Relaxed structures from a DFT study of the reaction H* + H* → H2(g) (recombinative desorption) at two top atoms that surface each other across a trough (Ge-H and Ge-H) on H-covered Si(110)

They can include metastable forms and reference structures, such as a clean host or a free molecule. Learned potentials proposed many of the starting structures, and made any amorphous part.

A slab (Ge2H24Si58), relaxed in r2SCAN+rVV10 with the first 24 atoms held:
84
Lattice="11.5311 0 0 0 10.8716 0 0 0 25" pbc="T T F"
H 0 0.499 6
H 3.844 0.499 6
H 7.687 0.499 6
H 1.922 3.578 6
H 5.766 3.578 6
H 9.609 3.578 6
H 0 5.934 6
H 3.844 5.934 6
H 7.687 5.934 6
H 1.922 9.014 6
H 5.766 9.014 6
H 9.609 9.014 6
Si 0 1.359 7.217
Si 3.844 1.359 7.217
Si 7.687 1.359 7.217
Si 1.922 2.718 7.217
Si 5.766 2.718 7.217
Si 9.609 2.718 7.217
Si 0 6.795 7.217
Si 3.844 6.795 7.217
Si 7.687 6.795 7.217
Si 1.922 8.154 7.217
Si 5.766 8.154 7.217
Si 9.609 8.154 7.217
Si 3.844 0 9.131
Si 7.687 -0.001 9.13
Si 1.923 4.077 9.13
Si 5.765 4.077 9.13
Si 9.608 4.079 9.128
Si 0 5.434 9.129
Si 3.844 5.436 9.13
Si 7.686 5.435 9.13
Si 1.922 9.514 9.13
Si 5.765 9.513 9.131
Si 9.609 9.514 9.128
Si -0.001 10.87 9.128
Si 7.689 1.361 11.048
Si 11.528 1.361 11.044
Si 1.92 2.715 11.047
Si 5.766 2.717 11.049
Si 9.609 2.721 11.047
Si 0 6.792 11.047
Si 3.842 6.796 11.049
Si 7.688 6.797 11.047
Si 1.919 8.152 11.048
Si 9.611 8.152 11.045
Si 3.843 1.359 11.051
Si 5.765 8.154 11.052
Si 7.692 0 12.965
Si 11.528 0.003 12.963
Si 1.92 4.072 12.967
Si 5.767 4.085 12.96
Si 9.607 4.078 12.968
Si 0 5.435 12.968
Si 3.841 5.427 12.96
Si 7.687 5.441 12.966
Si 1.915 9.513 12.965
Si 5.768 9.517 12.97
Si 9.611 9.51 12.963
Si 3.84 10.868 12.97
Si 3.814 1.346 14.889
Si 7.717 1.347 14.887
Si 11.528 1.366 14.876
Si 1.914 2.708 14.88
Ge 5.765 2.703 14.905
Si 9.614 2.711 14.879
Ge 3.842 6.81 14.905
Si 7.693 6.804 14.88
Si 11.524 6.802 14.879
Si 9.61 8.147 14.876
Si 1.891 8.166 14.887
Si 5.793 8.167 14.89
H 3.806 0.468 16.098
H 7.729 0.467 16.095
H 11.526 0.49 16.088
H 1.915 3.581 16.093
H 9.612 3.583 16.094
H 7.693 5.931 16.093
H 11.526 5.93 16.094
H 1.879 9.045 16.095
H 5.803 9.044 16.099
H 9.612 9.022 16.088
H 5.766 3.605 16.15
H 3.841 5.908 16.151
